Relaxed structures from a DFT study of the gas-phase reaction Hf(CH3O)(MeCp)2(CH3) + SiH3OH → Hf(OSiH3)(CH3O)(MeCp)(CH3) + MeCpH; second reactant: a molecular model of a lone silanol, in its smallest model, surface modeled: silica, MeCpH: 1-methylcyclopentadiene

They can include metastable forms and fragments. Learned potentials proposed many of the starting structures.

A free molecule (8 C, 16 H, 1 Hf, 2 O and 1 Si atoms, singlet), relaxed in ωB97X-D3(BJ):
28
pbc="F F F"
Hf 0.328 -0.442 0.385
C -1.195 -1.623 1.521
H -0.827 -1.758 2.555
H -1.366 -2.63 1.102
H -2.178 -1.124 1.587
C -2.266 1.628 -0.716
H -3.009 1.869 -1.493
H -2.807 1.198 0.141
H -1.806 2.572 -0.39
C -1.229 0.676 -1.246
C 0.095 1.005 -1.64
H 0.536 2.002 -1.597
C 0.749 -0.183 -2.066
H 1.78 -0.258 -2.414
C -0.171 -1.252 -1.939
H 0.029 -2.3 -2.166
C -1.386 -0.725 -1.43
H -2.288 -1.295 -1.209
C 3.073 -2.231 0.305
H 3.977 -1.728 0.69
H 3.011 -3.23 0.77
H 3.19 -2.366 -0.786
O 1.931 -1.484 0.599
O 0.498 1.178 1.485
Si 0.367 2.743 1.894
H -0.968 3.023 2.493
H 1.418 3.125 2.875
H 0.518 3.611 0.689
